Relaxed structures from a DFT study of the Σ37 (610)[001] symmetric tilt grain boundary in bcc W

They can include metastable forms and reference structures, such as a clean host or a free molecule. Learned potentials proposed many of the starting structures, and made any amorphous part.

One form of the boundary (W120), relaxed in r2SCAN:
120
Lattice="3.169 0 0 0 19.2762 0 0 0 31.7344" pbc="T T T"
W 1.584 4.703 0.001
W 0 12.762 0.08
W 1.584 1.571 0.474
W 0 9.638 0.67
W 1.584 17.705 0.867
W 0 6.514 1.261
W 1.584 14.573 1.34
W 0 3.402 1.823
W 1.584 11.453 1.935
W 0 0.282 2.238
W 1.584 8.328 2.521
W 0 16.399 2.631
W 1.584 5.205 3.148
W 0 13.258 3.207
W 1.584 2.114 3.635
W 0 10.153 3.794
W 1.584 18.257 3.972
W 0 7.011 4.359
W 1.584 15.069 4.407
W 0 3.901 5.03
W 1.584 11.956 5.079
W 0 0.837 5.397
W 1.584 8.877 5.591
W 0 16.924 5.646
W 1.584 5.658 6.322
W 0 13.705 6.33
W 1.584 2.636 6.939
W 0 10.746 6.974
W 1.584 18.75 7.044
W 0 7.522 7.313
W 1.584 15.514 7.323
W 0 1.164 8.604
W 0 4.433 8.604
W 1.584 9.353 8.604
W 1.584 12.572 8.604
W 0 17.294 8.604
W 0 7.522 9.895
W 1.584 15.514 9.885
W 0 10.746 10.234
W 1.584 18.75 10.164
W 1.584 2.636 10.269
W 1.584 5.658 10.886
W 0 13.705 10.878
W 1.584 8.877 11.617
W 0 16.924 11.562
W 0 0.837 11.811
W 1.584 11.956 12.129
W 0 3.901 12.178
W 0 7.011 12.849
W 1.584 15.069 12.801
W 1.584 18.257 13.236
W 0 10.153 13.414
W 1.584 2.114 13.574
W 0 13.258 14.001
W 1.584 5.205 14.06
W 0 16.399 14.577
W 1.584 8.328 14.687
W 0 0.282 14.97
W 1.584 11.453 15.273
W 0 3.402 15.385
W 0 6.514 15.947
W 1.584 14.573 15.868
W 1.584 17.705 16.341
W 0 9.638 16.538
W 1.584 1.571 16.734
W 0 12.762 17.128
W 1.584 4.703 17.207
W 0 15.874 17.69
W 1.584 7.823 17.802
W 0 18.995 18.105
W 1.584 10.948 18.389
W 0 2.877 18.498
W 1.584 14.071 19.015
W 0 6.018 19.074
W 1.584 17.163 19.502
W 0 9.123 19.661
W 1.584 1.019 19.839
W 0 12.265 20.227
W 1.584 4.207 20.274
W 1.584 7.32 20.946
W 0 15.375 20.898
W 0 18.439 21.264
W 0 2.352 21.513
W 1.584 10.399 21.458
W 0 5.572 22.197
W 1.584 13.618 22.189
W 0 8.53 22.842
W 1.584 16.641 22.806
W 1.584 0.526 22.911
W 1.584 3.762 23.19
W 0 11.754 23.18
W 0 1.982 24.471
W 1.584 6.705 24.471
W 1.584 9.923 24.471
W 0 14.843 24.471
W 0 18.112 24.471
W 1.584 3.762 25.753
W 0 11.754 25.762
W 1.584 0.526 26.032
W 0 8.53 26.101
W 1.584 16.641 26.136
W 0 5.572 26.745
W 1.584 13.618 26.753
W 0 2.352 27.429
W 1.584 10.399 27.484
W 0 18.439 27.678
W 1.584 7.32 27.997
W 0 15.375 28.045
W 1.584 4.207 28.668
W 0 12.265 28.716
W 1.584 1.019 29.103
W 0 9.123 29.281
W 1.584 17.163 29.441
W 0 6.018 29.869
W 1.584 14.071 29.927
W 0 2.877 30.445
W 1.584 10.948 30.554
W 0 18.995 30.838
W 1.584 7.823 31.14
W 0 15.874 31.253

One form of the boundary (W124), relaxed in r2SCAN:
124
Lattice="3.169 0 0 0 19.2762 0 0 0 32.7831" pbc="T T T"
W 2.377 16.654 0.156
W 0.792 5.468 0.445
W 2.377 13.553 0.679
W 0.792 2.335 0.927
W 2.377 10.442 1.228
W 0.792 18.473 1.456
W 2.377 7.304 1.757
W 0.792 15.361 2.005
W 2.377 4.17 2.239
W 0.792 12.261 2.528
W 2.377 1.025 2.728
W 0.792 9.122 3.049
W 2.377 17.169 3.314
W 0.792 5.992 3.569
W 2.377 14.081 3.855
W 0.792 2.865 4.031
W 2.377 10.951 4.327
W 0.792 18.976 4.536
W 2.377 7.794 4.893
W 0.792 15.879 5.201
W 2.377 4.697 5.369
W 0.792 12.804 5.667
W 2.377 1.56 5.764
W 0.792 9.597 6.113
W 2.377 17.646 6.479
W 0.792 6.454 6.748
W 0.792 3.426 7.131
W 2.377 14.655 7.102
W 2.377 11.452 7.351
W 0.792 0.215 7.485
W 2.377 8.161 8.033
W 2.377 2.064 8.742
W 2.377 5.187 8.682
W 0.792 16.51 8.735
W 0.792 13.252 8.778
W 0.792 9.978 9.019
W 0.792 0.34 10.057
W 0.792 3.614 10.297
W 0.792 6.872 10.341
W 2.377 11.702 10.334
W 2.377 14.825 10.394
W 2.377 17.799 11.042
W 0.792 9.854 11.591
W 2.377 1.814 11.724
W 0.792 13.064 11.945
W 2.377 5.017 11.974
W 0.792 16.092 12.328
W 2.377 8.008 12.597
W 0.792 19.235 12.963
W 2.377 11.198 13.311
W 0.792 3.166 13.409
W 2.377 14.335 13.707
W 0.792 6.241 13.874
W 2.377 17.432 14.183
W 0.792 9.338 14.54
W 2.377 1.313 14.749
W 0.792 12.503 15.044
W 2.377 4.443 15.221
W 0.792 15.63 15.507
W 2.377 7.53 15.762
W 0.792 18.761 16.027
W 2.377 10.663 16.348
W 0.792 2.623 16.548
W 2.377 13.808 16.836
W 0.792 5.723 17.07
W 2.377 16.942 17.318
W 0.792 8.835 17.62
W 2.377 0.803 17.847
W 0.792 11.973 18.149
W 2.377 3.915 18.397
W 0.792 15.106 18.631
W 2.377 7.015 18.919
W 0.792 18.251 19.119
W 2.377 10.154 19.44
W 0.792 2.108 19.705
W 2.377 13.284 19.961
W 0.792 5.195 20.246
W 2.377 16.411 20.423
W 0.792 8.325 20.718
W 2.377 0.3 20.927
W 0.792 11.482 21.285
W 2.377 3.398 21.593
W 0.792 14.579 21.76
W 2.377 6.472 22.059
W 0.792 17.716 22.156
W 2.377 9.679 22.505
W 0.792 1.63 22.87
W 2.377 12.822 23.139
W 0.792 4.621 23.493
W 2.377 15.851 23.523
W 0.792 7.824 23.743
W 2.377 19.061 23.876
W 0.792 11.115 24.425
W 2.377 2.766 25.127
W 0.792 14.089 25.073
W 0.792 17.213 25.133
W 2.377 6.024 25.17
W 2.377 9.298 25.41
W 2.377 18.937 26.449
W 0.792 7.575 26.725
W 2.377 12.404 26.732
W 2.377 15.662 26.689
W 0.792 4.451 26.785
W 0.792 1.477 27.434
W 2.377 9.423 27.982
W 0.792 17.462 28.116
W 2.377 6.212 28.336
W 0.792 14.259 28.366
W 2.377 3.184 28.719
W 0.792 11.268 28.988
W 2.377 0.041 29.354
W 0.792 8.078 29.703
W 2.377 16.11 29.8
W 0.792 4.941 30.098
W 2.377 13.036 30.266
W 0.792 1.844 30.574
W 2.377 9.938 30.932
W 0.792 17.963 31.14
W 2.377 6.773 31.436
W 0.792 14.833 31.612
W 2.377 3.646 31.898
W 0.792 11.746 32.153
W 2.377 0.516 32.419
W 0.792 8.613 32.74

One form of the boundary (W120), relaxed in r2SCAN:
120
Lattice="3.169 0 0 0 19.2762 0 0 0 31.7481" pbc="T T T"
W 0 4.677 0.043
W 0 1.555 0.524
W 1.584 12.775 0.581
W 1.584 9.64 1.047
W 0 17.71 1.094
W 1.584 6.496 1.414
W 0 14.586 1.819
W 1.584 3.371 1.852
W 1.584 0.249 2.354
W 0 11.486 2.405
W 0 8.343 2.792
W 1.584 16.392 2.974
W 0 5.178 3.18
W 0 2.061 3.651
W 1.584 13.296 3.732
W 1.584 10.214 4.192
W 0 18.218 4.167
W 1.584 7.002 4.503
W 1.584 3.837 4.997
W 0 15.071 4.968
W 1.584 0.763 5.451
W 0 12.081 5.656
W 0 8.862 5.876
W 1.584 16.906 5.968
W 0 5.614 6.242
W 0 2.477 6.828
W 0 18.773 7.193
W 1.584 10.687 7.345
W 1.584 13.984 7.313
W 1.584 7.431 7.497
W 1.584 4.109 8.145
W 1.584 17.145 8.578
W 1.584 1.124 8.733
W 0 9.144 8.944
W 0 12.324 8.957
W 0 5.904 9.125
W 0 15.343 9.594
W 0 18.716 10.23
W 0 2.742 10.409
W 1.584 7.569 10.465
W 1.584 10.649 10.555
W 1.584 13.677 10.913
W 1.584 16.863 11.498
W 0 5.72 11.687
W 1.584 0.836 11.913
W 0 8.901 12.083
W 0 11.963 12.332
W 1.584 3.857 12.624
W 0 15.065 12.75
W 0 18.243 13.273
W 1.584 7.046 13.423
W 0 2.071 13.827
W 1.584 10.191 13.787
W 1.584 13.286 14.127
W 0 5.188 14.611
W 1.584 16.41 14.585
W 1.584 0.263 15.099
W 0 8.345 15.157
W 0 11.48 15.53
W 1.584 3.373 15.749
W 0 14.599 15.917
W 0 17.722 16.398
W 1.584 6.502 16.455
W 1.584 9.636 16.921
W 0 1.567 16.968
W 1.584 12.781 17.288
W 0 4.69 17.693
W 1.584 15.905 17.726
W 1.584 19.027 18.229
W 0 7.79 18.279
W 0 10.933 18.666
W 1.584 2.884 18.848
W 0 14.099 19.054
W 0 17.215 19.525
W 1.584 5.98 19.606
W 0 1.059 20.041
W 1.584 9.062 20.066
W 1.584 12.274 20.377
W 0 4.205 20.842
W 1.584 15.439 20.871
W 1.584 18.513 21.325
W 0 7.196 21.53
W 0 10.414 21.75
W 1.584 2.37 21.843
W 0 13.662 22.116
W 0 16.799 22.702
W 0 0.503 23.067
W 1.584 5.293 23.188
W 1.584 8.589 23.219
W 1.584 11.845 23.371
W 1.584 15.168 24.019
W 1.584 2.131 24.452
W 1.584 18.152 24.607
W 0 6.952 24.831
W 0 10.132 24.818
W 0 13.373 24.999
W 0 3.933 25.468
W 0 0.56 26.104
W 1.584 11.707 26.339
W 0 16.534 26.283
W 1.584 8.627 26.429
W 1.584 5.599 26.787
W 1.584 2.413 27.372
W 0 13.557 27.561
W 1.584 18.44 27.787
W 0 10.375 27.957
W 0 7.314 28.206
W 1.584 15.42 28.498
W 0 4.211 28.624
W 0 1.034 29.147
W 1.584 12.23 29.297
W 1.584 9.085 29.661
W 0 17.205 29.701
W 1.584 5.991 30.001
W 1.584 2.866 30.459
W 0 14.088 30.486
W 0 10.931 31.031
W 1.584 19.013 30.973
W 0 7.796 31.404
W 1.584 15.904 31.623

One form of the boundary (W242), relaxed in r2SCAN:
242
Lattice="6.338 0 0 0 19.2762 0 0 0 32.0606" pbc="T T T"
W 0 4.621 0.133
W 3.169 4.62 0.129
W 1.584 12.688 0.354
W 4.754 12.688 0.354
W 0 1.485 0.602
W 3.169 1.487 0.608
W 1.584 9.56 0.898
W 4.754 9.56 0.898
W 0 17.637 1.061
W 3.169 17.634 1.056
W 1.584 6.435 1.418
W 4.754 6.435 1.418
W 0 14.507 1.59
W 3.169 14.507 1.6
W 1.584 3.316 1.947
W 4.754 3.316 1.947
W 0 11.382 2.19
W 3.169 11.384 2.187
W 1.584 0.196 2.397
W 4.754 0.196 2.397
W 0 8.26 2.723
W 3.169 8.261 2.727
W 1.584 16.33 2.858
W 4.754 16.33 2.858
W 3.169 5.128 3.249
W 0 5.124 3.268
W 1.585 13.192 3.47
W 4.753 13.192 3.47
W 0 2.012 3.755
W 3.169 2.02 3.767
W 1.583 10.09 4.036
W 4.755 10.09 4.036
W 0 18.174 4.177
W 3.169 18.172 4.173
W 1.585 6.946 4.517
W 4.753 6.946 4.517
W 0 15.005 4.662
W 3.169 15.003 4.666
W 1.585 3.813 5.12
W 4.753 3.813 5.12
W 3.169 11.891 5.348
W 0 11.896 5.351
W 1.584 0.733 5.551
W 4.754 0.733 5.551
W 0 8.817 5.824
W 3.169 8.801 5.837
W 1.585 16.857 5.89
W 4.753 16.857 5.89
W 3.169 5.611 6.323
W 0 5.604 6.398
W 1.583 13.654 6.607
W 4.755 13.654 6.607
W 0 2.496 6.994
W 3.169 2.53 7.02
W 1.589 10.681 7.25
W 4.749 10.681 7.25
W 0 18.697 7.27
W 3.169 18.704 7.269
W 1.547 7.477 7.521
W 4.791 7.477 7.521
W 0 15.485 7.598
W 3.169 15.484 7.597
W 1.505 4.232 8.353
W 4.833 4.232 8.353
W 1.588 1.143 8.827
W 4.75 1.143 8.827
W 0 9.279 8.889
W 3.169 9.275 8.905
W 0 12.51 8.873
W 3.169 12.529 8.879
W 1.585 17.295 8.864
W 4.753 17.295 8.864
W 3.169 6.05 9.121
W 0 15.547 10.171
W 3.169 15.545 10.171
W 1.531 7.64 10.377
W 4.807 7.64 10.377
W 0 18.805 10.422
W 3.169 18.808 10.42
W 0 2.724 10.471
W 3.169 2.769 10.47
W 1.585 10.781 10.526
W 4.753 10.781 10.526
W 1.584 13.739 11.172
W 4.754 13.739 11.172
W 0 5.693 11.376
W 3.169 5.78 11.631
W 1.584 16.991 11.839
W 4.754 16.991 11.839
W 0 8.983 12.015
W 3.169 8.966 12.014
W 1.587 0.917 12.082
W 4.751 0.917 12.082
W 0 12.016 12.45
W 3.169 12.014 12.45
W 1.575 3.938 12.61
W 4.763 3.938 12.61
W 0 15.141 13.09
W 3.169 15.138 13.089
W 1.564 7.104 13.325
W 4.774 7.104 13.325
W 0 18.337 13.512
W 3.169 18.337 13.516
W 1.584 10.241 13.795
W 4.754 10.241 13.795
W 0 2.161 13.922
W 3.169 2.169 13.922
W 1.584 13.335 14.31
W 4.754 13.335 14.31
W 0 5.266 14.504
W 3.169 5.275 14.55
W 1.584 16.48 14.864
W 4.754 16.48 14.864
W 0 8.415 15.101
W 3.169 8.417 15.104
W 1.585 0.351 15.283
W 4.753 0.351 15.283
W 0 11.534 15.619
W 3.169 11.536 15.625
W 1.585 3.461 15.777
W 4.753 3.461 15.777
W 0 14.655 16.163
W 3.169 14.656 16.159
W 1.584 6.588 16.384
W 4.754 6.588 16.384
W 0 17.791 16.632
W 3.169 17.789 16.638
W 1.584 9.716 16.928
W 4.754 9.716 16.928
W 0 1.639 17.091
W 3.169 1.642 17.087
W 1.584 12.841 17.448
W 4.754 12.841 17.448
W 0 4.769 17.62
W 3.169 4.769 17.631
W 1.584 15.96 17.978
W 4.754 15.96 17.978
W 0 7.895 18.221
W 3.169 7.892 18.217
W 1.584 19.08 18.427
W 4.754 19.08 18.427
W 0 11.016 18.753
W 3.169 11.015 18.757
W 1.584 2.946 18.889
W 4.754 2.946 18.889
W 3.169 14.148 19.279
W 0 14.152 19.298
W 1.585 6.084 19.5
W 4.753 6.084 19.5
W 0 17.264 19.785
W 3.169 17.257 19.798
W 1.583 9.186 20.066
W 4.755 9.186 20.066
W 0 1.102 20.208
W 3.169 1.104 20.203
W 1.585 12.33 20.548
W 4.753 12.33 20.548
W 0 4.271 20.693
W 3.169 4.273 20.696
W 1.585 15.463 21.15
W 4.753 15.463 21.15
W 0 7.38 21.382
W 3.169 7.385 21.378
W 1.584 18.543 21.581
W 4.754 18.543 21.581
W 1.585 2.419 21.921
W 4.753 2.419 21.921
W 0 10.459 21.855
W 3.169 10.475 21.867
W 0 13.672 22.428
W 3.169 13.665 22.353
W 1.583 5.622 22.637
W 4.755 5.622 22.637
W 0 16.78 23.024
W 3.169 16.747 23.051
W 0 0.579 23.301
W 3.169 0.573 23.299
W 1.589 8.595 23.28
W 4.749 8.595 23.28
W 0 3.791 23.628
W 3.169 3.792 23.628
W 1.547 11.799 23.551
W 4.791 11.799 23.551
W 1.505 15.044 24.383
W 4.833 15.044 24.383
W 1.585 1.982 24.895
W 4.753 1.982 24.895
W 3.169 6.747 24.91
W 0 6.766 24.903
W 0 9.997 24.919
W 3.169 10.001 24.935
W 1.588 18.134 24.857
W 4.75 18.134 24.857
W 3.169 13.226 25.151
W 0 3.729 26.201
W 3.169 3.731 26.201
W 1.531 11.636 26.407
W 4.807 11.636 26.407
W 0 0.472 26.452
W 3.169 0.468 26.451
W 3.169 16.507 26.5
W 0 16.552 26.502
W 1.585 8.495 26.556
W 4.753 8.495 26.556
W 1.584 5.537 27.202
W 4.754 5.537 27.202
W 0 13.583 27.406
W 3.169 13.496 27.661
W 1.584 2.285 27.869
W 4.754 2.285 27.869
W 0 10.293 28.045
W 3.169 10.31 28.044
W 1.587 18.359 28.112
W 4.751 18.359 28.112
W 0 7.26 28.48
W 3.169 7.262 28.481
W 1.575 15.338 28.64
W 4.763 15.338 28.64
W 0 4.135 29.12
W 3.169 4.138 29.12
W 1.564 12.172 29.356
W 4.774 12.172 29.356
W 0 0.939 29.543
W 3.169 0.939 29.547
W 1.584 9.035 29.825
W 4.754 9.035 29.825
W 0 17.115 29.953
W 3.169 17.107 29.952
W 1.584 5.942 30.341
W 4.754 5.942 30.341
W 0 14.01 30.535
W 3.169 14.001 30.58
W 1.584 2.796 30.894
W 4.754 2.796 30.894
W 0 10.861 31.132
W 3.169 10.859 31.134
W 1.585 18.925 31.314
W 4.753 18.925 31.314
W 0 7.742 31.65
W 3.169 7.74 31.655
W 1.585 15.816 31.808
W 4.753 15.816 31.808

The cleaved cell (W120), relaxed in r2SCAN:
120
Lattice="3.169 0 0 0 19.2762 0 0 0 44.7344" pbc="T T F"
W 1.585 15.554 6.971
W 0 7.502 7.194
W 1.585 18.652 7.444
W 0 10.699 7.725
W 1.585 2.565 7.939
W 0 13.841 8.079
W 1.585 5.79 8.269
W 0 16.916 8.587
W 1.585 8.884 8.801
W 0 0.761 9.048
W 1.585 11.975 9.356
W 0 3.888 9.537
W 1.585 15.074 9.927
W 0 7.018 10.127
W 1.585 18.198 10.451
W 0 10.158 10.704
W 1.585 2.064 10.907
W 0 13.265 11.219
W 1.585 5.195 11.388
W 0 16.382 11.729
W 1.585 8.334 11.935
W 0 0.237 12.195
W 1.585 11.46 12.506
W 0 3.378 12.681
W 1.585 14.572 13.061
W 0 6.517 13.235
W 1.585 17.676 13.56
W 0 9.642 13.803
W 1.585 1.538 14.004
W 0 12.765 14.35
W 1.585 4.692 14.487
W 0 15.862 14.887
W 1.585 7.822 15.057
W 0 18.97 15.329
W 1.585 10.95 15.623
W 0 2.858 15.761
W 1.585 14.066 16.23
W 0 6.011 16.349
W 1.585 17.145 16.725
W 0 9.122 16.916
W 1.585 0.994 17.088
W 1.585 4.194 17.536
W 0 12.267 17.457
W 0 15.365 18.111
W 1.585 7.316 18.204
W 0 18.415 18.496
W 1.585 10.404 18.695
W 0 2.326 18.758
W 1.585 13.62 19.414
W 0 5.569 19.469
W 1.585 16.62 20.046
W 0 8.543 20.091
W 1.585 0.499 20.152
W 1.585 3.739 20.43
W 0 11.771 20.417
W 0 1.958 21.708
W 1.585 6.726 21.695
W 1.585 9.948 21.708
W 0 14.824 21.704
W 0 18.09 21.709
W 1.585 3.747 22.979
W 0 11.777 23.002
W 1.585 0.504 23.27
W 0 8.546 23.336
W 1.585 16.626 23.383
W 0 5.573 23.958
W 1.585 13.623 24.016
W 0 2.339 24.652
W 1.585 10.415 24.719
W 0 18.424 24.92
W 1.585 7.326 25.211
W 0 15.374 25.305
W 1.585 4.205 25.876
W 0 12.275 25.968
W 1.585 1.005 26.333
W 0 9.134 26.511
W 1.585 17.157 26.702
W 0 6.025 27.078
W 1.585 14.08 27.196
W 0 2.87 27.649
W 1.585 10.963 27.793
W 0 18.98 28.077
W 1.585 7.837 28.35
W 0 15.876 28.528
W 1.585 4.709 28.921
W 0 12.781 29.076
W 1.585 1.555 29.425
W 0 9.659 29.638
W 1.585 17.692 29.876
W 0 6.532 30.195
W 1.585 14.587 30.37
W 0 3.393 30.719
W 1.585 11.473 30.906
W 0 0.247 31.194
W 1.585 8.354 31.467
W 0 16.403 31.684
W 1.585 5.225 32.024
W 0 13.294 32.214
W 1.585 2.088 32.542
W 0 10.172 32.768
W 1.585 18.225 33.011
W 0 7.039 33.308
W 1.585 15.099 33.507
W 0 3.915 33.81
W 1.585 11.992 34.007
W 0 0.768 34.287
W 1.585 8.859 34.578
W 0 16.913 34.809
W 1.585 5.738 35.17
W 0 13.813 35.37
W 1.585 2.613 35.686
W 0 10.722 35.909
W 1.585 18.764 36.148
W 0 7.634 36.437
W 1.585 15.684 36.649
W 0 4.433 36.778
W 1.585 12.532 36.99
W 0 1.22 37.29
W 1.585 9.342 37.518
W 0 17.396 37.763

The cleaved cell (W120), relaxed in r2SCAN:
120
Lattice="3.169 0 0 0 19.2762 0 0 0 44.7344" pbc="T T F"
W 0 17.383 6.63
W 1.585 9.342 6.833
W 1.585 12.515 7.347
W 0 4.389 7.576
W 1.585 15.637 7.709
W 0 7.617 7.911
W 1.585 18.71 8.211
W 0 10.706 8.438
W 1.585 2.643 8.671
W 0 13.798 8.982
W 1.585 5.737 9.175
W 0 16.917 9.524
W 1.585 8.849 9.767
W 0 0.779 9.961
W 1.585 11.983 10.336
W 0 3.89 10.503
W 1.585 15.095 10.828
W 0 7.022 11.033
W 1.585 18.231 11.318
W 0 10.161 11.575
W 1.585 2.065 11.793
W 0 13.288 12.129
W 1.585 5.209 12.311
W 0 16.4 12.642
W 1.585 8.341 12.866
W 0 0.243 13.121
W 1.585 11.467 13.431
W 0 3.382 13.6
W 1.585 14.584 13.961
W 0 6.52 14.143
W 1.585 17.69 14.449
W 0 9.651 14.705
W 1.585 1.546 14.903
W 0 12.775 15.262
W 1.585 4.699 15.407
W 0 15.872 15.8
W 1.585 7.83 15.979
W 0 18.975 16.248
W 1.585 10.959 16.539
W 0 2.862 16.675
W 1.585 14.076 17.137
W 0 6.019 17.26
W 1.585 17.156 17.626
W 0 9.131 17.827
W 1.585 1.001 17.995
W 0 12.273 18.366
W 1.585 4.2 18.453
W 0 15.372 19.024
W 1.585 7.321 19.119
W 0 18.422 19.409
W 1.585 10.411 19.61
W 0 2.335 19.676
W 1.585 13.623 20.319
W 0 5.572 20.381
W 1.585 16.625 20.948
W 0 8.546 21.003
W 1.585 0.503 21.06
W 1.585 3.743 21.349
W 0 11.777 21.331
W 0 1.959 22.625
W 1.585 6.736 22.629
W 1.585 9.952 22.625
W 0 14.826 22.629
W 0 18.091 22.623
W 1.585 3.741 23.902
W 0 11.773 23.918
W 1.585 0.5 24.181
W 0 8.545 24.246
W 1.585 16.623 24.29
W 0 5.572 24.864
W 1.585 13.621 24.926
W 0 2.332 25.575
W 1.585 10.408 25.64
W 0 18.419 25.837
W 1.585 7.319 26.132
W 0 15.37 26.224
W 1.585 4.198 26.798
W 0 12.271 26.882
W 1.585 0.999 27.247
W 0 9.127 27.423
W 1.585 17.15 27.61
W 0 6.017 27.99
W 1.585 14.072 28.108
W 0 2.862 28.571
W 1.585 10.956 28.712
W 0 18.975 29.002
W 1.585 7.83 29.278
W 0 15.868 29.445
W 1.585 4.699 29.845
W 0 12.772 29.988
W 1.585 1.546 30.336
W 0 9.648 30.539
W 1.585 17.685 30.786
W 0 6.524 31.107
W 1.585 14.58 31.276
W 0 3.385 31.645
W 1.585 11.467 31.83
W 0 0.241 32.123
W 1.585 8.342 32.401
W 0 16.389 32.6
W 1.585 5.205 32.942
W 0 13.275 33.125
W 1.585 2.083 33.439
W 0 10.167 33.637
W 1.585 18.202 33.909
W 0 7.028 34.216
W 1.585 15.085 34.405
W 0 3.912 34.786
W 1.585 11.983 34.976
W 0 0.762 35.222
W 1.585 8.89 35.542
W 0 16.915 35.745
W 1.585 5.783 36.06
W 0 13.841 36.267
W 1.585 2.561 36.536
W 0 10.727 36.613
W 1.585 18.754 37.023
W 0 7.509 37.145
W 1.585 15.572 37.358
W 0 1.225 38.104
